Relaxed structures from a DFT study of these cases:
- Pt on Nb's site in NbSi2 (P6222)
- Pt on Si's site in NbSi2 (P6222)

They can include metastable forms and reference structures, such as a clean host or a free molecule. Learned potentials proposed many of the starting structures, and made any amorphous part.

A periodic cell (Nb80PtSi162), relaxed in r2SCAN:
243
Lattice="14.3803 0 0 -7.1902 12.4537 0 0 0 19.755" pbc="T T T"
Si 10.626 0.6 1.097
Si 1.201 0.652 1.073
Si 5.933 0.66 1.101
Pt -1.198 2.076 1.097
Nb 3.602 2.083 1.103
Nb 8.381 2.068 1.103
Si 6.051 3.491 1.101
Si 10.783 3.5 1.073
Si 1.358 3.551 1.097
Si 3.565 4.826 1.097
Si 8.33 4.807 1.097
Si -1.232 4.865 1.122
Nb -3.582 6.205 1.097
Nb 1.209 6.229 1.092
Nb 5.999 6.231 1.097
Si -1.138 7.643 1.098
Si 3.652 7.646 1.094
Si 8.445 7.643 1.097
Si -3.652 8.962 1.097
Si 1.141 8.959 1.094
Si 5.931 8.962 1.098
Nb -6.005 10.4 1.097
Nb -1.205 10.374 1.097
Nb 3.585 10.376 1.092
Si 6.025 11.74 1.122
Si -3.536 11.798 1.097
Si 1.229 11.779 1.097
Nb 2.372 0.025 3.282
Nb 11.988 0.002 3.284
Si -0.026 1.323 3.323
Si 4.794 1.32 3.294
Si 9.589 1.322 3.297
Si 2.395 2.829 3.297
Si 7.189 2.831 3.294
Si 12.009 2.829 3.323
Nb -0.005 4.15 3.284
Nb 9.612 4.126 3.282
Nb 4.798 4.155 3.296
Si -2.396 5.469 3.3
Si 2.396 5.476 3.293
Si 7.197 5.464 3.293
Si 0.003 6.977 3.292
Si 4.796 6.986 3.292
Si 9.587 6.984 3.291
Nb -2.398 8.304 3.292
Nb 2.397 8.302 3.288
Nb 7.191 8.301 3.292
Si -4.794 9.621 3.291
Si -0.002 9.619 3.292
Si 4.79 9.628 3.292
Si -2.403 11.141 3.293
Si 2.398 11.129 3.293
Si 7.189 11.136 3.3
Nb -0.005 12.45 3.296
Si 3.646 0.659 5.486
Si 8.445 0.654 5.491
Si 13.228 0.656 5.504
Nb 1.196 2.075 5.494
Nb 5.992 2.076 5.489
Nb 10.787 2.076 5.494
Si -1.245 3.496 5.504
Si 3.539 3.497 5.491
Si 8.338 3.492 5.486
Si 1.254 4.803 5.485
Si 6.054 4.81 5.49
Si 10.844 4.801 5.493
Nb -1.195 6.223 5.486
Nb 3.597 6.227 5.486
Nb 8.393 6.224 5.486
Si -3.652 7.646 5.485
Si 1.142 7.646 5.489
Si 5.938 7.645 5.485
Si -1.144 8.96 5.485
Si 3.652 8.959 5.489
Si 8.445 8.959 5.485
Nb -3.599 10.381 5.486
Nb 1.197 10.378 5.486
Nb 5.989 10.382 5.486
Si -6.05 11.803 5.493
Si -1.26 11.795 5.49
Si 3.54 11.802 5.485
Si 1.139 0.658 7.686
Si 5.933 0.658 7.683
Si 10.725 0.659 7.685
Nb -1.198 2.076 7.689
Nb 3.595 2.076 7.683
Nb 8.388 2.075 7.683
Si 1.258 3.492 7.685
Si 6.051 3.493 7.683
Si 10.844 3.493 7.686
Si -1.254 4.811 7.685
Si 3.537 4.811 7.683
Si 8.333 4.808 7.681
Nb -3.593 6.228 7.679
Nb 1.199 6.227 7.681
Nb 5.992 6.228 7.682
Si -1.141 7.643 7.682
Si 3.652 7.644 7.683
Si 8.446 7.643 7.681
Si -3.653 8.962 7.681
Si 1.141 8.961 7.683
Si 5.935 8.962 7.682
Nb -1.199 10.377 7.682
Nb 3.594 10.378 7.681
Nb 8.386 10.377 7.679
Si -3.539 11.797 7.681
Si 1.256 11.794 7.683
Si 6.047 11.794 7.685
Nb 2.397 0 9.878
Nb 7.19 0 9.877
Nb 11.983 0 9.877
Si 0.001 1.316 9.879
Si 4.793 1.318 9.878
Si 9.586 1.318 9.878
Si 2.397 2.833 9.878
Si 7.19 2.833 9.878
Si 11.982 2.835 9.879
Nb 0 4.151 9.877
Nb 4.794 4.151 9.877
Nb 9.586 4.151 9.878
Si -2.397 5.47 9.878
Si 2.397 5.469 9.877
Si 7.191 5.469 9.877
Si 0 6.985 9.876
Si 4.794 6.985 9.877
Si 9.587 6.985 9.877
Nb -2.397 8.303 9.877
Nb 2.397 8.302 9.877
Nb 7.191 8.302 9.877
Si -4.794 9.62 9.877
Si 0 9.62 9.877
Si 4.794 9.62 9.876
Si -2.398 11.136 9.877
Si 2.396 11.136 9.877
Si 7.191 11.135 9.878
Si 3.653 0.658 12.074
Si 8.446 0.658 12.073
Si 13.24 0.657 12.071
Nb 1.198 2.076 12.073
Nb 5.992 2.076 12.073
Nb 10.785 2.075 12.073
Si -1.256 3.494 12.071
Si 3.538 3.493 12.073
Si 8.331 3.493 12.074
Si 1.256 4.811 12.072
Si 6.049 4.81 12.073
Si 10.842 4.811 12.072
Nb -1.198 6.227 12.072
Nb 3.595 6.227 12.073
Nb 8.388 6.227 12.073
Si -3.652 7.643 12.073
Si 1.141 7.643 12.072
Si 5.935 7.645 12.073
Si -1.142 8.96 12.073
Si 3.652 8.962 12.072
Si 8.446 8.962 12.073
Nb -3.595 10.378 12.073
Nb 1.198 10.378 12.073
Nb 5.992 10.377 12.072
Si -6.048 11.794 12.072
Si -1.256 11.795 12.073
Si 3.538 11.794 12.072
Si 1.143 0.66 14.265
Si 5.935 0.659 14.267
Si 10.727 0.656 14.265
Nb -1.198 2.076 14.261
Nb 3.596 2.076 14.269
Nb 8.388 2.075 14.269
Si 1.257 3.495 14.265
Si 6.049 3.493 14.267
Si 10.841 3.491 14.265
Si -1.257 4.809 14.264
Si 3.538 4.809 14.267
Si 8.332 4.81 14.268
Nb 1.199 6.227 14.267
Nb 5.993 6.227 14.268
Nb 10.783 6.225 14.271
Si -1.14 7.642 14.269
Si 3.654 7.645 14.267
Si 8.445 7.645 14.269
Si -3.652 8.96 14.269
Si 1.14 8.96 14.267
Si 5.934 8.963 14.269
Nb -5.989 10.379 14.271
Nb -1.2 10.378 14.268
Nb 3.595 10.378 14.267
Si -3.539 11.795 14.268
Si 1.255 11.796 14.267
Si 6.05 11.796 14.264
Si 0.008 1.325 16.446
Si 11.975 2.826 16.446
Nb 2.395 0.005 16.464
Nb 11.985 0.002 16.456
Si 4.796 1.317 16.461
Si 9.594 1.316 16.465
Si 2.39 2.836 16.465
Si 7.188 2.834 16.461
Nb -0.001 4.149 16.456
Nb 9.589 4.146 16.464
Nb 4.794 4.153 16.464
Si -2.39 5.464 16.457
Si 2.401 5.468 16.459
Si 7.193 5.471 16.465
Si -0.003 6.979 16.464
Si 4.796 6.989 16.46
Si 9.585 6.985 16.465
Nb -2.397 8.297 16.464
Nb 2.397 8.302 16.461
Nb 7.19 8.308 16.464
Si -4.791 9.62 16.465
Si -0.003 9.616 16.46
Si 4.796 9.626 16.464
Si -2.399 11.134 16.465
Si 2.392 11.137 16.459
Si 7.183 11.141 16.457
Nb -0.001 12.452 16.464
Si 13.248 0.684 18.627
Si -1.264 3.468 18.627
Si 10.842 4.809 18.65
Si -6.048 11.796 18.65
Si 3.647 0.666 18.658
Si 8.44 0.663 18.657
Nb 1.195 2.072 18.666
Nb 5.992 2.076 18.662
Nb 10.789 2.079 18.666
Si 3.544 3.488 18.657
Si 8.337 3.485 18.658
Si 1.251 4.811 18.653
Si 6.051 4.811 18.658
Nb -1.189 6.193 18.668
Nb 3.601 6.229 18.654
Nb 8.388 6.229 18.658
Si -3.652 7.643 18.659
Si 1.143 7.643 18.656
Si 5.934 7.652 18.657
Si -1.14 8.953 18.657
Si 3.65 8.961 18.656
Si 8.445 8.962 18.659
Nb -3.595 10.376 18.658
Nb 1.193 10.376 18.654
Nb 5.983 10.412 18.668
Si -1.258 11.794 18.658
Si 3.542 11.794 18.653

A periodic cell (Nb81PtSi161), relaxed in r2SCAN:
243
Lattice="14.3803 0 0 -7.1902 12.4537 0 0 0 19.755" pbc="T T T"
Nb 3.636 2.065 0.998
Si 1.164 0.663 1.094
Si 5.926 0.659 1.107
Si 10.727 0.662 1.095
Nb 8.388 2.075 1.097
Nb 13.172 2.067 1.092
Si 1.27 3.479 1.131
Si 6.049 3.494 1.088
Si 10.842 3.49 1.098
Si -1.256 4.806 1.099
Si 3.539 4.809 1.098
Si 8.335 4.81 1.095
Nb 1.199 6.233 1.099
Nb 5.996 6.229 1.099
Nb 10.78 6.225 1.092
Si -1.142 7.646 1.097
Si 3.652 7.642 1.1
Si 8.446 7.641 1.097
Si -3.648 8.957 1.094
Si 1.142 8.965 1.096
Si 5.936 8.963 1.097
Nb -1.193 10.378 1.096
Nb 3.599 10.383 1.098
Nb 8.388 10.37 1.1
Si -3.533 11.797 1.084
Si 1.254 11.796 1.096
Si 6.053 11.797 1.099
Nb 7.191 0.003 3.293
Nb 11.983 0.003 3.292
Si 9.587 1.32 3.292
Si 0.093 1.367 3.275
Si 4.7 1.367 3.31
Pt 2.397 2.806 3.292
Si 7.184 2.832 3.292
Si 11.99 2.832 3.293
Nb -0.043 4.187 3.301
Nb 4.837 4.187 3.284
Nb 9.587 4.15 3.292
Si 2.397 5.398 3.292
Si -2.412 5.471 3.292
Si 7.206 5.471 3.293
Si 0.002 6.988 3.295
Si 4.791 6.988 3.29
Si 9.587 6.981 3.292
Nb -2.396 8.306 3.294
Nb 2.397 8.307 3.292
Nb 7.19 8.306 3.291
Si -4.793 9.605 3.292
Si 0 9.624 3.294
Si 4.794 9.624 3.291
Si -2.398 11.14 3.29
Si 2.397 11.141 3.292
Si 7.192 11.14 3.295
Nb -4.793 12.383 3.292
Si 3.629 0.663 5.491
Si 8.447 0.662 5.49
Si 13.247 0.659 5.478
Nb 6.002 2.067 5.493
Nb 10.786 2.075 5.488
Si -1.255 3.494 5.497
Si 3.524 3.479 5.454
Si 8.332 3.49 5.487
Si 1.255 4.809 5.487
Si 6.05 4.806 5.486
Si 10.839 4.81 5.49
Nb -1.203 6.229 5.486
Nb 3.594 6.233 5.486
Nb 8.393 6.225 5.493
Si -3.652 7.641 5.488
Si 1.141 7.642 5.485
Si 5.935 7.646 5.488
Si -1.142 8.963 5.488
Si 3.652 8.965 5.489
Si 8.442 8.957 5.491
Nb -3.594 10.37 5.485
Nb 1.195 10.383 5.487
Nb 5.986 10.378 5.489
Si -6.054 11.797 5.501
Si -1.259 11.797 5.486
Si 3.539 11.796 5.489
Nb 1.157 2.065 5.587
Si 1.141 0.642 7.714
Si 5.929 0.657 7.683
Si 10.727 0.658 7.684
Nb -1.188 2.078 7.687
Nb 3.584 2.075 7.684
Nb 8.388 2.075 7.686
Si 1.263 3.512 7.704
Si 6.042 3.491 7.682
Si 10.845 3.494 7.684
Si -1.253 4.814 7.685
Si 3.542 4.798 7.671
Si 8.329 4.807 7.684
Nb 1.2 6.237 7.689
Nb 5.99 6.226 7.682
Nb 10.782 6.226 7.685
Si -1.142 7.645 7.685
Si 3.648 7.645 7.686
Si 8.444 7.641 7.685
Si -3.653 8.961 7.685
Si 1.14 8.964 7.681
Si 5.936 8.961 7.684
Nb -1.199 10.378 7.685
Nb 3.596 10.379 7.685
Nb 8.385 10.372 7.687
Si -3.54 11.794 7.68
Si 1.256 11.796 7.683
Si 6.042 11.796 7.685
Nb 7.189 0.001 9.877
Si -0.003 1.32 9.885
Si 4.793 1.319 9.878
Si 9.587 1.317 9.877
Si 2.398 2.835 9.884
Si 7.188 2.835 9.875
Si 11.983 2.833 9.882
Nb 9.587 4.15 9.878
Nb -0.004 4.154 9.886
Nb 4.795 4.154 9.882
Si -2.397 5.47 9.879
Si 2.402 5.471 9.876
Si 7.19 5.469 9.878
Si -0.001 6.987 9.88
Si 4.793 6.983 9.878
Si 9.586 6.985 9.879
Nb -2.397 8.302 9.88
Nb 2.395 8.304 9.879
Nb 7.189 8.301 9.879
Si -4.793 9.619 9.879
Si -0.001 9.62 9.878
Si 4.793 9.619 9.879
Si -2.398 11.135 9.878
Si 2.395 11.137 9.878
Si 7.187 11.134 9.88
Nb -4.791 12.451 9.887
Nb 4.791 12.452 9.883
Si 3.654 0.658 12.074
Si 8.445 0.659 12.072
Si 13.238 0.658 12.075
Nb 1.198 2.076 12.075
Nb 5.992 2.076 12.072
Nb 10.784 2.076 12.074
Si -1.258 3.493 12.076
Si 3.538 3.495 12.074
Si 8.33 3.492 12.072
Si 1.257 4.812 12.072
Si 6.05 4.81 12.073
Si 10.842 4.81 12.073
Nb -1.199 6.227 12.074
Nb 3.595 6.229 12.074
Nb 8.388 6.226 12.073
Si -3.653 7.643 12.073
Si 1.14 7.645 12.073
Si 5.933 7.644 12.073
Si -1.141 8.961 12.072
Si 3.652 8.962 12.073
Si 8.446 8.96 12.073
Nb -3.595 10.377 12.074
Nb 1.198 10.379 12.073
Nb 5.991 10.378 12.075
Si -6.051 11.794 12.075
Si -1.256 11.795 12.071
Si 3.536 11.795 12.074
Si 1.139 0.658 14.266
Si 5.936 0.658 14.265
Si 10.729 0.659 14.268
Nb -1.198 2.076 14.268
Nb 3.595 2.076 14.265
Nb 8.389 2.076 14.266
Si 1.255 3.495 14.266
Si 6.051 3.493 14.264
Si 10.843 3.492 14.268
Si -1.256 4.81 14.267
Si 3.536 4.812 14.267
Si 8.332 4.81 14.267
Nb -3.595 6.226 14.267
Nb 1.198 6.229 14.266
Nb 5.992 6.227 14.266
Si -1.14 7.644 14.267
Si 3.653 7.645 14.267
Si 8.446 7.643 14.267
Si -3.653 8.96 14.267
Si 1.141 8.962 14.267
Si 5.935 8.961 14.268
Nb -5.991 10.377 14.266
Nb -1.198 10.378 14.265
Nb 3.596 10.379 14.267
Si -3.536 11.794 14.265
Si 1.258 11.795 14.266
Si 6.049 11.795 14.269
Nb 11.985 0.001 16.463
Si 0.001 1.319 16.462
Si 4.796 1.32 16.455
Si 9.586 1.317 16.463
Si 2.396 2.835 16.456
Si 7.191 2.833 16.458
Si 11.986 2.835 16.465
Nb 9.586 4.15 16.462
Nb -0.002 4.154 16.458
Nb 4.798 4.154 16.454
Si -2.396 5.469 16.462
Si 2.392 5.471 16.464
Si 7.191 5.47 16.461
Si 0.001 6.983 16.462
Si 4.795 6.987 16.46
Si 9.587 6.985 16.461
Nb -2.396 8.301 16.461
Nb 2.398 8.304 16.461
Nb 7.191 8.302 16.46
Si -4.794 9.619 16.461
Si 0 9.619 16.461
Si 4.794 9.62 16.462
Si -2.393 11.134 16.46
Si 2.398 11.137 16.462
Si 7.192 11.135 16.462
Nb -4.795 12.451 16.453
Nb 0.003 12.452 16.457
Si 3.653 0.642 18.626
Si 3.53 3.512 18.636
Si 8.446 0.658 18.656
Si 13.245 0.657 18.657
Nb 1.209 2.075 18.656
Nb 5.982 2.078 18.653
Nb 10.785 2.075 18.654
Si -1.249 3.491 18.658
Si 8.329 3.494 18.656
Si 1.251 4.798 18.669
Si 6.047 4.814 18.655
Si 10.845 4.807 18.656
Nb -1.196 6.226 18.658
Nb 3.593 6.237 18.651
Nb 8.391 6.226 18.654
Si -3.65 7.641 18.655
Si 1.146 7.645 18.654
Si 5.935 7.645 18.655
Si -1.143 8.961 18.656
Si 3.653 8.964 18.659
Si 8.446 8.961 18.655
Nb -3.591 10.372 18.653
Nb 1.197 10.379 18.655
Nb 5.993 10.378 18.655
Si -6.047 11.794 18.66
Si -1.249 11.796 18.655
Si 3.538 11.796 18.657
